Relaxed point defects in MgBeSn2P4 (I-4)

Each is one defect in a periodic cell, named by the atoms that it adds and removes. Nearby atoms may have rearranged, and its site needn't be the most stable one. Unless it was free, the lattice is the bulk crystal's, which may come from another functional.

One interstitial F atom (Be6FMg6P24Sn12, charge +1), loosely relaxed in r2SCAN:
49
Lattice="2.8063 -8.4188 -5.6701 2.8063 8.4188 -5.6701 8.4188 -2.8063 5.6701" pbc="T T T"
Be 5.75 -2.784 -8.651
P 4.599 -4.311 -7.513
P 6.884 -1.549 -7.221
P 4.345 1.548 -7.234
F 3.444 -3.252 -6.85
Mg 8.431 -2.799 -5.701
Sn 5.612 0.016 -5.716
Sn 5.643 -5.634 -5.598
P 4.042 -6.884 -4.154
P 9.689 -1.271 -4.171
P 7.17 1.271 -4.195
P 4.139 4.328 -4.242
P 12.756 -4.363 -4.15
P 7.169 -4.31 -4.147
P 4.109 -1.207 -4.135
Sn 5.608 -8.423 -2.857
Be 2.802 -5.595 -2.856
Be 8.401 -5.622 -2.855
Sn 5.606 -2.783 -2.854
Sn 11.219 -2.8 -2.851
Be 2.785 0.008 -2.866
Be 8.414 0.005 -2.885
Sn 5.651 2.813 -2.889
Sn 11.176 2.816 -2.841
P 7.136 -6.873 -1.555
P 4.083 -4.336 -1.57
P 9.562 -4.25 -1.58
P 1.52 -1.252 -1.562
P 7.079 -1.178 -1.571
P 4.027 1.336 -1.592
P 9.671 -9.977 -1.534
P 9.663 1.262 -1.546
P 7.15 4.35 -1.545
Sn 2.837 -2.773 -0.067
Sn 8.306 -2.743 -0.068
Mg 11.222 -0.001 -0.053
Sn 8.404 -8.403 -0.026
Mg 5.61 -5.595 -0.037
Mg 5.549 0.06 -0.035
Sn 8.414 2.802 -0.022
Mg 11.217 5.596 -0.015
Mg 10.866 -5.276 0.261
P 9.952 -1.59 1.424
P 9.919 -7.15 1.538
P 6.849 -4.057 1.5
P 4.346 -1.515 1.496
P 6.874 1.541 1.516
Sn 8.368 -0.133 2.689
Be 5.593 -2.801 2.803

One interstitial F atom (Be6FMg6P24Sn12, atomic moments summing to 0.5 μB), loosely relaxed in r2SCAN:
49
Lattice="2.8063 -8.4188 -5.6701 2.8063 8.4188 -5.6701 8.4188 -2.8063 5.6701" pbc="T T T"
Be 5.594 -2.807 -8.473
Sn 8.382 0.006 -8.49
P 4.341 -4.104 -7.194
P 6.85 -1.526 -7.169
P 4.324 1.57 -7.19
Sn 5.624 -5.655 -5.662
Mg 8.403 -2.789 -5.666
Sn 5.578 0.016 -5.664
Sn 5.557 5.604 -5.648
P 7.133 -4.337 -4.16
P 4.031 -1.269 -4.161
P 9.684 -1.254 -4.153
P 7.131 1.289 -4.16
P 4.055 -6.87 -4.13
P 9.662 -6.718 -4.09
P 12.784 -4.321 -4.126
P 4.038 4.323 -4.107
Sn 5.55 -2.836 -2.892
Be 8.415 0.027 -2.879
Be 2.792 -5.595 -2.838
Be 8.381 -5.53 -2.797
Sn 11.228 -2.784 -2.837
Be 2.852 -0.031 -2.78
Sn 5.609 2.799 -2.809
Sn 11.199 2.792 -2.814
Be 8.392 5.634 -2.837
P 7.198 -1.353 -1.7
P 9.657 -9.954 -1.495
P 7.128 -6.865 -1.53
P 4.045 -4.338 -1.513
P 9.638 -4.269 -1.529
P 1.51 -1.273 -1.512
P 4.16 1.192 -1.467
P 9.649 1.263 -1.491
P 7.13 4.372 -1.522
Mg 11.217 -11.203 0.003
Sn 8.409 -8.397 -0.005
Mg 5.602 -5.602 -0.01
Mg 11.193 -5.612 -0.017
Mg 11.201 -0.007 0.024
Sn 8.407 2.862 0.02
Sn 8.395 -2.738 0.14
Mg 5.793 -0.103 0.154
F 7.145 -1.11 1.161
P 9.94 -7.135 1.532
P 4.253 -1.542 1.542
P 6.851 -4.114 1.558
P 10.043 -1.538 1.614
Sn 8.349 -0.011 2.796

One interstitial F atom (Be16FMg16P64Sn32, charge -1), relaxed in r2SCAN:
129
Lattice="11.2251 11.2251 0 -11.2251 11.2251 0 0 11.2251 11.3403" pbc="T T T"
Sn 2.786 2.793 0.009
Mg -5.604 5.617 0.004
Mg 0.014 5.614 0.004
Sn -2.798 8.417 -0.001
Sn 2.85 8.376 0.008
Sn 8.424 8.445 0.012
Mg -5.603 11.234 0
Mg 5.626 11.231 0
Sn 2.805 14.025 0.005
Sn 8.423 14.024 0.001
Sn -2.826 14.094 0.027
Mg 0.003 16.836 0.005
Sn 2.803 19.633 0.008
Mg -5.408 16.726 0.129
F -4.096 15.702 1.177
P -1.263 4.078 1.522
P -4.341 7.151 1.537
P 1.262 7.156 1.534
P -6.878 9.694 1.516
P -1.259 9.693 1.519
P 4.343 9.715 1.526
P -9.976 12.745 1.541
P -4.336 12.734 1.538
P 1.267 12.757 1.537
P 6.885 12.759 1.54
P -6.948 15.29 1.537
P -1.197 15.292 1.546
P 4.35 15.305 1.522
P 1.258 18.374 1.539
P -1.244 20.927 1.531
P -4.365 18.526 1.575
Be 0.004 2.815 2.842
Sn 2.795 5.618 2.838
Be -5.611 8.433 2.835
Be 0.007 8.438 2.833
Sn -2.8 11.222 2.84
Sn 2.805 11.23 2.839
Be -5.615 14.04 2.833
Be 0.03 14.04 2.846
Be 5.614 14.038 2.838
Sn -2.864 16.814 2.767
Sn 2.804 16.838 2.841
Sn 8.426 16.837 2.847
Sn 2.807 22.447 2.848
Be 5.595 8.496 2.868
Be -0.003 19.646 2.856
Sn -2.796 22.447 2.85
P -1.25 7.154 4.144
P -1.257 12.765 4.147
P -6.879 18.382 4.148
P -1.274 18.358 4.131
P 4.349 18.379 4.142
P -4.333 9.677 4.152
P 1.277 9.686 4.157
P -6.878 12.758 4.152
P 4.352 12.762 4.153
P -9.948 15.295 4.155
P -4.347 15.288 4.176
P 1.285 15.298 4.166
P 6.887 15.292 4.152
P -4.331 20.915 4.171
P 1.28 20.898 4.157
P -1.259 23.992 4.155
Mg -2.789 8.43 5.665
Sn 0 11.224 5.677
Mg -8.41 14.031 5.676
Mg -2.797 14.04 5.67
Mg 2.815 14.031 5.676
Sn -5.607 16.837 5.675
Sn 5.613 16.836 5.673
Sn 0.007 16.853 5.672
Mg -8.407 19.65 5.676
Mg -2.78 19.632 5.665
Mg 2.819 19.643 5.685
Sn -5.602 22.443 5.679
Sn 0.007 22.439 5.68
Sn 5.611 22.434 5.679
Mg -2.799 25.259 5.679
Sn 0.01 28.053 5.674
P -1.537 9.955 7.211
P -4.069 12.499 7.185
P 1.542 12.498 7.197
P -7.159 15.578 7.207
P -1.539 15.578 7.198
P 4.064 15.567 7.198
P -9.683 18.117 7.193
P -4.069 18.115 7.193
P 1.564 18.103 7.215
P 7.158 18.127 7.171
P -7.152 21.183 7.21
P -1.536 21.171 7.209
P 4.084 21.162 7.227
P -4.065 23.708 7.187
P 1.547 23.72 7.198
P -1.524 26.79 7.195
Be -2.807 11.24 8.501
Be 2.809 11.235 8.514
Sn -5.612 14.032 8.501
Sn 0 14.044 8.499
Sn 5.613 14.018 8.478
Be -8.421 16.848 8.51
Be -2.803 16.85 8.507
Be 2.846 16.85 8.541
Be 8.431 16.855 8.456
Sn -5.603 19.646 8.51
Sn 0.018 19.645 8.516
Sn 5.618 19.612 8.543
Be -2.786 22.463 8.514
Be 2.813 22.451 8.51
Sn -0.007 25.241 8.524
Sn -0.007 30.858 8.524
P -4.048 26.771 9.675
P -1.527 12.492 9.813
P -4.071 15.571 9.815
P 1.544 15.567 9.814
P -7.141 18.102 9.821
P -1.524 18.097 9.822
P -9.684 21.178 9.817
P -4.068 21.189 9.817
P 1.571 21.163 9.834
P 7.159 21.195 9.806
P -7.148 23.719 9.82
P -1.542 23.719 9.84
P 4.084 23.715 9.821
P 1.542 26.796 9.816
P -1.551 29.324 9.828
P 4.168 18.019 9.899
Mg 0.005 11.226 11.337
Mg 0.012 22.453 11.331

One interstitial Ag atom (AgBe6Mg6P24Sn12, charge +3), relaxed in r2SCAN:
49
Lattice="2.8063 -8.4188 -5.6701 2.8063 8.4188 -5.6701 8.4188 -2.8063 5.6701" pbc="T T T"
Be 5.648 -2.808 -8.501
Sn 8.44 -0.024 -8.496
P 4.483 -4.24 -7.224
P 6.858 -1.53 -7.199
P 4.376 1.593 -7.172
Mg 8.411 -2.789 -5.698
Sn 5.623 0.015 -5.659
Sn 5.668 -5.693 -5.516
Mg 2.811 -2.794 -5.541
P 12.741 -4.306 -4.185
P 9.645 -1.198 -4.22
P 4.063 4.353 -4.17
P 4.06 -6.921 -4.095
P 7.191 -4.307 -4.145
P 4.108 -1.257 -4.131
P 7.148 1.286 -4.144
Sn 11.222 -2.604 -2.872
Sn 5.605 2.831 -2.863
Be 2.831 -5.602 -2.829
Be 8.391 -5.616 -2.845
Sn 5.611 -2.831 -2.81
Be 2.821 -0.047 -2.797
Be 8.42 0.038 -2.85
Ag 11.2 -5.63 -2.59
P 7.157 -6.861 -1.55
P 9.552 -4.145 -1.607
P 7.199 -1.293 -1.568
P 4.043 1.307 -1.568
P 9.701 1.254 -1.563
P 7.118 4.375 -1.566
P 9.651 -10.004 -1.512
P 4.072 -4.348 -1.522
P 1.544 -1.278 -1.529
Sn 8.414 2.819 -0.117
Sn 8.43 -8.379 -0.037
Mg 5.617 -5.621 -0.015
Sn 2.813 -2.802 -0.004
Mg 5.568 -0.053 -0.044
Mg 0.043 0.018 -0.027
Mg 11.216 0.026 -0.005
Sn 8.36 -2.769 0.143
P 6.893 1.481 1.443
P 9.962 -7.171 1.526
P 10.032 -1.568 1.518
P 4.349 -1.544 1.518
P 6.852 -4.115 1.559
Sn 8.446 -5.621 2.835
Be 5.599 -2.811 2.818
Sn 8.428 -0.165 2.842

One interstitial Ag atom (AgBe6Mg6P24Sn12, charge -1), loosely relaxed in r2SCAN:
49
Lattice="2.8063 -8.4188 -5.6701 2.8063 8.4188 -5.6701 8.4188 -2.8063 5.6701" pbc="T T T"
Be 5.788 -2.716 -8.529
P 6.955 -1.418 -7.239
P 4.327 1.604 -7.212
P 4.77 -3.649 -6.883
Mg 8.396 -2.775 -5.712
Sn 5.587 0.025 -5.71
Sn 5.652 -5.611 -5.649
Mg 13.987 -2.852 -5.626
Mg 2.829 -2.746 -5.626
P 9.665 -1.233 -4.178
P 7.136 1.288 -4.195
P 4.065 4.356 -4.198
P 4.098 -6.885 -4.139
P 12.681 -4.37 -4.141
P 7.201 -4.307 -4.133
P 4.115 -1.25 -4.111
Ag 11.544 -6.691 -2.896
Be 2.825 -5.603 -2.874
Be 8.475 -5.528 -2.92
Sn 5.649 -2.802 -2.864
Be 2.835 -0.043 -2.899
Be 8.397 0.011 -2.885
Sn 5.571 2.79 -2.871
Sn 5.712 -8.312 -2.825
Sn 11.211 -2.745 -2.845
P 7.057 4.427 -1.669
P 7.266 -6.794 -1.559
P 4.076 -4.32 -1.562
P 1.483 -1.269 -1.581
P 4.037 1.27 -1.567
P 9.625 1.301 -1.561
P 9.458 -10.21 -1.505
P 9.729 -4.328 -1.547
P 7.168 -1.263 -1.55
Sn 8.428 -8.454 -0.074
Mg 5.615 -5.629 -0.072
Sn 2.786 -2.783 -0.054
Mg 5.638 0.026 -0.061
Sn 8.282 2.888 -0.132
Sn 8.428 -2.816 -0.03
Mg 11.147 0.032 -0.012
P 10.024 -1.645 1.443
P 4.321 -1.477 1.434
P 6.799 1.62 1.414
P 9.97 -7.174 1.469
P 6.86 -4.098 1.458
Be 5.498 -2.83 2.69
Sn 8.392 -5.644 2.776
Sn 8.957 -0.807 3.598

One interstitial Ag atom (AgBe6Mg6P24Sn12, charge -3), loosely relaxed in r2SCAN:
49
Lattice="2.8063 -8.4188 -5.6701 2.8063 8.4188 -5.6701 8.4188 -2.8063 5.6701" pbc="T T T"
Be 5.638 -2.8 -8.456
Be 5.63 2.765 -8.426
P 4.388 -4.084 -7.201
P 6.858 -1.541 -7.108
P 4.337 1.568 -7.129
Sn 5.62 -5.628 -5.658
Mg 8.398 2.821 -5.662
Mg 2.842 -8.41 -5.647
Mg 2.88 -2.865 -5.644
Mg 8.431 -2.777 -5.631
Sn 11.305 -0.064 -5.635
Sn 5.568 -0.005 -5.593
Mg 2.78 2.83 -5.608
P 9.148 -6.382 -4.484
P 7.599 -4.759 -4.359
P 4 -6.797 -4.136
P 12.791 -4.314 -4.083
P 9.702 -1.256 -4.082
P 3.988 -1.242 -4.107
P 7.15 1.292 -4.104
P 4.08 4.383 -4.123
Sn 5.632 -2.942 -3.108
Sn 5.617 -8.445 -2.904
Sn 11.228 -2.808 -2.756
Be 2.814 -0.082 -2.798
Be 8.434 0.04 -2.798
Sn 5.6 2.841 -2.784
Be 8.413 -5.672 -2.588
P 7.141 -1.327 -1.601
P 3.995 1.255 -1.587
P 7.155 4.5 -1.595
P 9.698 -10.04 -1.506
P 4.082 -4.371 -1.54
P 1.574 -1.252 -1.467
P 9.727 1.39 -1.534
P 7.15 -6.935 -1.404
P 9.712 -4.4 -1.441
Mg 5.485 -0.038 -0.107
Sn 2.856 -2.831 -0.017
Sn 8.405 -2.832 0.024
Sn 8.396 3.004 -0.03
Ag 8.202 0.207 0.141
P 10.153 -7.32 1.491
P 6.752 -3.964 1.477
P 4.439 -1.595 1.492
P 10.065 -1.678 1.574
Sn 8.507 -5.572 2.649
Be 5.635 -2.752 2.81
Sn 8.437 -0.039 2.802

One interstitial Ag atom (AgBe6Mg6P24Sn12, atomic moments summing to 0.6 μB), loosely relaxed in r2SCAN:
49
Lattice="2.8063 -8.4188 -5.6701 2.8063 8.4188 -5.6701 8.4188 -2.8063 5.6701" pbc="T T T"
Be 5.767 -2.717 -8.568
P 6.943 -1.456 -7.242
P 4.34 1.582 -7.215
P 4.932 -3.575 -6.745
Mg 8.364 -2.834 -5.706
Sn 5.594 0.002 -5.702
Sn 11.209 -0.034 -5.714
Sn 5.681 -5.634 -5.642
Mg 2.872 -2.77 -5.55
P 4.077 -6.876 -4.184
P 12.735 -4.31 -4.224
P 9.629 -1.257 -4.195
P 7.137 1.275 -4.186
P 4.053 4.34 -4.199
P 7.228 -4.383 -4.102
P 4.106 -1.217 -4.076
Sn 5.675 -8.341 -2.868
Be 2.818 -5.616 -2.874
Be 8.511 -5.613 -2.86
Sn 5.654 -2.831 -2.863
Sn 11.214 -2.723 -2.877
Be 8.391 -0.001 -2.885
Sn 5.546 2.759 -2.884
Be 8.318 5.528 -2.928
Be 2.797 -0.017 -2.833
Ag 11.599 -6.089 -2.714
P 7.236 -6.836 -1.559
P 4.081 -4.355 -1.569
P 1.515 -1.302 -1.573
P 7.184 -1.296 -1.553
P 9.669 1.249 -1.579
P 7.053 4.327 -1.61
P 9.511 -10.157 -1.516
P 9.77 -4.351 -1.535
P 4.05 1.231 -1.535
Mg 5.618 -5.637 -0.06
Mg 5.617 -0.059 -0.056
Sn 8.356 2.8 -0.124
Sn 2.801 -2.821 -0.047
Sn 8.429 -2.846 -0.018
Mg 11.173 -0.006 -0.014
P 9.959 -7.189 1.48
P 6.865 -4.112 1.481
P 9.978 -1.616 1.495
P 4.328 -1.544 1.475
P 6.873 1.479 1.473
Sn 8.409 -5.648 2.777
Sn 8.406 -0.299 2.974
Mg 8.445 -2.801 5.613

One interstitial Ag atom (AgBe6Mg6P24Sn12, charge +2, atomic moments summing to 0.5 μB), relaxed in r2SCAN:
49
Lattice="2.8063 -8.4188 -5.6701 2.8063 8.4188 -5.6701 8.4188 -2.8063 5.6701" pbc="T T T"
Be 5.646 -2.798 -8.511
Sn 8.43 -0.023 -8.492
P 4.475 -4.221 -7.199
P 6.865 -1.538 -7.189
P 4.366 1.593 -7.175
Mg 8.409 -2.8 -5.692
Sn 5.616 0.014 -5.672
Mg 2.818 -2.792 -5.561
Sn 5.675 -5.693 -5.535
P 12.747 -4.296 -4.194
P 9.644 -1.203 -4.211
P 4.06 4.357 -4.165
P 4.063 -6.91 -4.098
P 7.19 -4.321 -4.13
P 4.111 -1.262 -4.125
P 7.14 1.287 -4.149
Sn 11.215 -2.619 -2.87
Be 8.415 0.038 -2.861
Sn 5.597 2.827 -2.866
Be 8.4 5.604 -2.851
Be 2.825 -5.597 -2.83
Be 8.404 -5.621 -2.845
Sn 5.621 -2.825 -2.813
Be 2.822 -0.044 -2.812
Ag 11.213 -5.627 -2.627
P 9.578 -4.174 -1.566
P 7.183 -1.271 -1.554
P 4.059 1.287 -1.554
P 9.706 1.252 -1.561
P 7.111 4.37 -1.561
P 9.653 -10 -1.51
P 7.155 -6.862 -1.544
P 4.079 -4.347 -1.519
P 1.542 -1.274 -1.527
Sn 8.413 2.814 -0.124
Sn 8.425 -8.384 -0.03
Mg 5.616 -5.618 -0.012
Sn 2.808 -2.806 -0.004
Mg 5.569 -0.054 -0.043
Mg 0.045 0.026 -0.03
Mg 11.218 0.023 -0.005
Sn 8.358 -2.76 0.115
P 9.963 -7.164 1.524
P 10.024 -1.571 1.521
P 4.344 -1.544 1.524
P 6.891 1.473 1.452
P 6.856 -4.103 1.554
Sn 8.441 -5.617 2.83
Sn 8.438 -0.155 2.843

One interstitial Ag atom (AgBe16Mg16P64Sn32, charge +1), relaxed in r2SCAN:
129
Lattice="11.2251 11.2251 0 -11.2251 11.2251 0 0 11.2251 11.3403" pbc="T T T"
Mg -0.007 0.066 0.026
Sn -2.802 2.805 0.001
Mg -5.578 5.602 0.009
Mg 0.006 5.616 0.004
Mg 5.598 5.599 0
Sn -8.271 8.391 0.018
Sn -2.799 8.406 0.003
Sn 2.799 8.414 0.003
Sn 8.279 8.42 0.021
Mg 0.004 11.223 0.004
Mg 5.595 11.232 0.009
Sn -8.421 14.027 0.006
Sn -2.805 14.018 0.006
Sn 2.804 14.012 0
Mg 0.021 16.764 0.032
P -1.263 4.075 1.521
P -4.343 7.148 1.542
P 1.263 7.149 1.539
P -1.267 9.687 1.523
P 4.338 9.689 1.527
P -4.345 12.762 1.543
P 1.259 12.761 1.537
P 6.859 12.779 1.526
P -6.885 15.297 1.528
P -1.285 15.292 1.544
P 4.363 15.282 1.509
P -6.83 9.721 1.556
P -9.948 12.764 1.555
P -4.401 18.34 1.576
P 1.354 18.343 1.593
P -1.366 20.942 1.578
Be 0 2.819 2.838
Be -0.001 8.427 2.836
Sn -2.803 11.219 2.843
Sn 2.803 11.228 2.843
Be -5.614 14.038 2.838
Be -0.002 14.033 2.841
Be 5.612 14.04 2.846
Sn -8.421 16.836 2.842
Sn 8.423 16.831 2.842
Be -5.594 8.42 2.853
Be 5.59 8.434 2.854
Sn 8.362 11.289 2.898
Sn -2.815 16.827 2.862
Sn 2.861 16.769 2.891
Be -0.005 19.651 2.857
Sn 2.813 22.453 2.859
P -1.264 7.149 4.146
P 1.275 9.677 4.149
P -1.273 12.772 4.145
P -9.942 15.277 4.147
P -1.265 18.37 4.147
P 1.269 20.907 4.148
P -4.336 9.681 4.158
P -6.871 12.765 4.155
P 4.345 12.765 4.152
P -4.347 15.283 4.159
P 1.268 15.272 4.167
P 6.889 15.289 4.155
P -6.882 18.369 4.155
P 4.359 18.37 4.161
P -4.351 20.905 4.166
P -1.26 24.007 4.164
Mg -2.806 8.412 5.664
Mg 2.818 8.427 5.665
Sn 0.005 11.231 5.654
Mg -2.804 14.033 5.679
Mg 2.817 14.026 5.688
Sn -5.609 16.828 5.677
Sn 0.001 16.829 5.678
Sn 5.623 16.825 5.687
Mg -2.793 19.648 5.67
Mg 2.803 19.64 5.667
Sn -5.622 22.445 5.686
Sn 0 22.442 5.678
Sn 5.612 22.44 5.678
Mg -2.807 25.263 5.689
Mg 2.815 25.253 5.678
Sn -0.003 28.035 5.653
P -1.562 9.981 7.176
P -4.075 12.493 7.192
P 1.531 12.496 7.197
P -7.15 15.562 7.206
P -1.544 15.566 7.206
P 4.07 15.568 7.213
P -9.661 18.073 7.158
P -4.062 18.106 7.181
P 1.538 18.109 7.192
P 7.157 18.113 7.2
P -7.16 21.174 7.218
P -1.542 21.178 7.208
P 4.056 21.18 7.196
P -4.076 23.719 7.199
P 1.538 23.721 7.192
P -1.536 26.792 7.213
Sn 0.004 8.411 8.366
Be -2.813 11.24 8.51
Be 2.832 11.271 8.491
Sn -0.001 14.038 8.514
Be -8.41 16.831 8.509
Be -2.802 16.847 8.505
Be 2.802 16.848 8.509
Be 8.397 16.817 8.495
Sn -5.587 19.643 8.501
Sn 0 19.642 8.515
Sn 5.588 19.639 8.498
Be -2.803 22.457 8.508
Be 2.8 22.457 8.505
Sn 0.001 25.246 8.514
Sn -5.61 25.258 8.514
Sn 5.615 25.251 8.511
P -1.537 12.487 9.815
P -4.065 15.565 9.808
P 1.541 15.571 9.82
P -7.098 18.067 9.795
P -1.531 18.094 9.819
P 4.072 18.097 9.823
P -9.643 21.171 9.809
P -4.063 21.181 9.819
P 1.539 21.185 9.816
P 7.112 21.201 9.794
P -7.14 23.715 9.828
P -1.533 23.708 9.823
P 4.076 23.709 9.813
P -4.072 26.794 9.826
P 1.548 26.789 9.812
P -1.558 29.324 9.827
Ag 0.013 30.875 11.2
Mg -5.588 22.465 11.338

One interstitial Al atom (AlBe6Mg6P24Sn12, charge +3), loosely relaxed in r2SCAN:
49
Lattice="2.8063 -8.4188 -5.6701 2.8063 8.4188 -5.6701 8.4188 -2.8063 5.6701" pbc="T T T"
Be 5.676 -2.81 -8.522
Sn 8.429 -0.014 -8.504
P 4.322 -4.147 -7.233
P 6.856 -1.526 -7.197
P 4.382 1.608 -7.161
Mg 8.396 -2.804 -5.708
Sn 5.616 0.01 -5.658
Mg 2.812 2.842 -5.659
Mg 8.411 2.797 -5.682
Sn 5.646 -5.68 -5.555
Mg 2.822 -2.786 -5.51
P 9.612 -1.186 -4.228
P 4.073 4.375 -4.166
P 4.038 -6.903 -4.104
P 7.166 -4.313 -4.146
P 12.628 -4.344 -4.112
P 4.125 -1.257 -4.096
P 7.133 1.292 -4.141
Be 8.364 -5.605 -2.86
Sn 11.187 -2.527 -2.853
Be 8.396 0.036 -2.868
Sn 5.575 2.819 -2.874
Be 2.827 -5.58 -2.829
Sn 5.632 -2.811 -2.795
Be 2.827 -0.051 -2.796
Al 11.221 -5.622 -2.746
P 9.716 -4.267 -1.589
P 9.726 1.23 -1.579
P 7.099 4.374 -1.584
P 9.639 -10.043 -1.478
P 7.153 -6.856 -1.549
P 4.085 -4.34 -1.518
P 1.538 -1.275 -1.505
P 7.196 -1.264 -1.52
P 4.05 1.303 -1.524
Sn 8.412 2.801 -0.212
Sn 8.42 -8.377 -0.033
Sn 2.835 -2.794 0.001
Mg 0.033 -0.018 0.011
Mg 5.587 -0.018 -0.045
Sn 8.369 -2.784 0.077
P 9.956 -7.172 1.53
P 6.875 -4.114 1.536
P 10.057 -1.616 1.498
P 4.37 -1.517 1.526
P 7.006 1.51 1.553
Sn 8.455 -5.612 2.83
Be 5.606 -2.82 2.796
Sn 8.464 -0.269 2.857

One interstitial Al atom (AlBe6Mg6P24Sn12, charge +1), loosely relaxed in r2SCAN:
49
Lattice="2.8063 -8.4188 -5.6701 2.8063 8.4188 -5.6701 8.4188 -2.8063 5.6701" pbc="T T T"
Be 5.606 -2.815 -8.531
Sn 8.398 -0.006 -8.489
Be 5.598 2.796 -8.493
P 4.35 -4.06 -7.204
P 6.854 -1.574 -7.214
P 4.355 1.549 -7.177
Mg 2.823 -8.29 -5.658
Sn 5.639 -5.59 -5.664
Mg 8.406 -2.778 -5.669
Sn 5.612 -0.031 -5.66
Sn 11.183 -0.018 -5.683
Mg 8.398 2.74 -5.676
Mg 2.79 2.633 -5.63
P 12.798 -4.348 -4.198
P 4.041 4.332 -4.209
P 9.612 -6.905 -4.088
P 4.091 -6.84 -4.122
P 7.178 -4.321 -4.138
P 4.05 -1.278 -4.117
P 9.615 -1.204 -4.127
P 7.234 1.167 -4.124
Sn 5.649 2.687 -2.864
Be 8.39 -5.594 -2.807
Sn 5.638 -2.793 -2.842
Sn 11.155 -2.752 -2.845
Be 2.799 -0.004 -2.817
Be 8.417 -0.033 -2.786
Be 8.415 5.571 -2.793
P 4.116 -4.386 -1.556
P 9.665 -9.972 -1.519
P 7.141 -6.884 -1.53
P 9.654 -4.344 -1.497
P 1.485 -1.385 -1.473
P 7.146 -1.251 -1.491
P 4.045 1.222 -1.482
P 7.095 4.353 -1.536
P 9.717 1.344 -1.435
Al 11.211 2.788 -0.078
Mg 11.23 -5.597 -0.021
Sn 2.971 -2.866 0.036
Sn 8.386 -2.823 0.007
Mg 5.592 -0.013 0.018
Sn 8.232 2.853 0.056
P 9.984 -7.204 1.477
P 6.804 -4.082 1.504
P 9.904 -1.594 1.584
P 4.387 -1.538 1.591
Sn 8.401 -5.645 2.624
Sn 8.401 0.005 2.859

One interstitial Al atom (AlBe6Mg6P24Sn12, charge -1), loosely relaxed in r2SCAN:
49
Lattice="2.8063 -8.4188 -5.6701 2.8063 8.4188 -5.6701 8.4188 -2.8063 5.6701" pbc="T T T"
Mg 5.625 -0.066 -11.275
Be 5.825 -2.677 -8.55
Be 5.634 2.779 -8.49
P 6.998 -1.424 -7.232
P 4.317 1.571 -7.179
P 4.73 -3.359 -6.847
Sn 5.311 -5.689 -5.891
Mg 8.359 -2.855 -5.683
Sn 5.591 -0.025 -5.692
Mg 2.754 -2.672 -5.552
P 9.657 -6.636 -4.258
P 7.028 -4.412 -4.263
P 9.656 -1.263 -4.198
P 7.148 1.259 -4.198
P 4.062 4.343 -4.19
P 4.076 -6.937 -4.064
P 12.641 -4.473 -4.149
P 4.1 -1.238 -4.06
Be 8.377 -5.461 -2.995
Al 11.547 -6.401 -2.859
Sn 5.649 -2.846 -2.897
Sn 11.211 -2.744 -2.853
Be 8.401 -0.016 -2.886
Sn 5.568 2.755 -2.882
Sn 5.749 -8.319 -2.819
Be 2.88 -0.043 -2.797
P 7.046 4.449 -1.722
P 7.309 -6.795 -1.572
P 9.699 -4.366 -1.613
P 9.654 1.273 -1.573
P 9.539 -10.249 -1.458
P 4.099 -4.356 -1.535
P 1.529 -1.297 -1.532
P 7.178 -1.29 -1.54
P 4.105 1.251 -1.511
Sn 8.292 2.917 -0.256
Sn 8.449 -8.477 -0.075
Mg 5.647 -5.661 -0.065
Sn 2.834 -2.81 -0.024
Sn 8.45 -2.833 -0.013
Mg 5.715 0.043 0.006
Mg 11.132 -0.008 0.027
P 4.374 -1.485 1.449
P 9.988 -7.205 1.492
P 6.886 -4.119 1.469
P 10.066 -1.714 1.501
Be 5.563 -2.828 2.688
Sn 8.433 -5.645 2.79
Sn 8.828 -0.574 3.405

One interstitial Al atom (AlBe6Mg6P24Sn12, atomic moments summing to 0.5 μB), loosely relaxed in r2SCAN:
49
Lattice="2.8063 -8.4188 -5.6701 2.8063 8.4188 -5.6701 8.4188 -2.8063 5.6701" pbc="T T T"
Be 5.831 -2.685 -8.556
P 6.991 -1.404 -7.263
P 4.333 1.586 -7.194
P 4.768 -3.421 -6.833
Sn 5.495 -5.604 -5.768
Mg 8.378 -2.816 -5.723
Sn 5.602 -0.008 -5.699
Mg 2.8 8.335 -5.635
Mg 2.805 -2.68 -5.487
P 4.063 -6.899 -4.153
P 7.126 -4.361 -4.21
P 9.642 -1.244 -4.208
P 7.144 1.264 -4.187
P 4.055 4.338 -4.197
P 12.626 -4.455 -4.134
P 4.124 -1.205 -4.041
Be 8.427 -5.529 -2.977
Sn 5.731 -8.309 -2.878
Be 2.822 -5.621 -2.86
Sn 5.655 -2.831 -2.866
Sn 11.213 -2.698 -2.871
Be 8.398 -0.01 -2.882
Sn 5.548 2.751 -2.889
Be 2.832 -0.032 -2.792
Al 11.464 -6.195 -2.736
P 7.039 4.399 -1.702
P 7.29 -6.809 -1.59
P 4.093 -4.365 -1.56
P 9.771 -4.396 -1.63
P 9.662 1.253 -1.573
P 1.511 -1.311 -1.545
P 7.209 -1.312 -1.532
P 4.067 1.256 -1.505
Sn 8.301 2.87 -0.236
Sn 8.435 -8.48 -0.09
Mg 5.633 -5.67 -0.078
Sn 8.459 -2.862 0.008
Sn 2.818 -2.826 -0.043
Mg 5.694 -0.002 -0.011
Mg 11.142 -0.015 0.018
P 4.355 -1.513 1.441
P 6.91 1.665 1.445
P 9.966 -7.205 1.473
P 6.874 -4.142 1.461
P 10.031 -1.682 1.514
Be 5.534 -2.868 2.685
Sn 8.419 -5.66 2.784
Sn 8.705 -0.525 3.36
P 6.695 -1.855 4.201
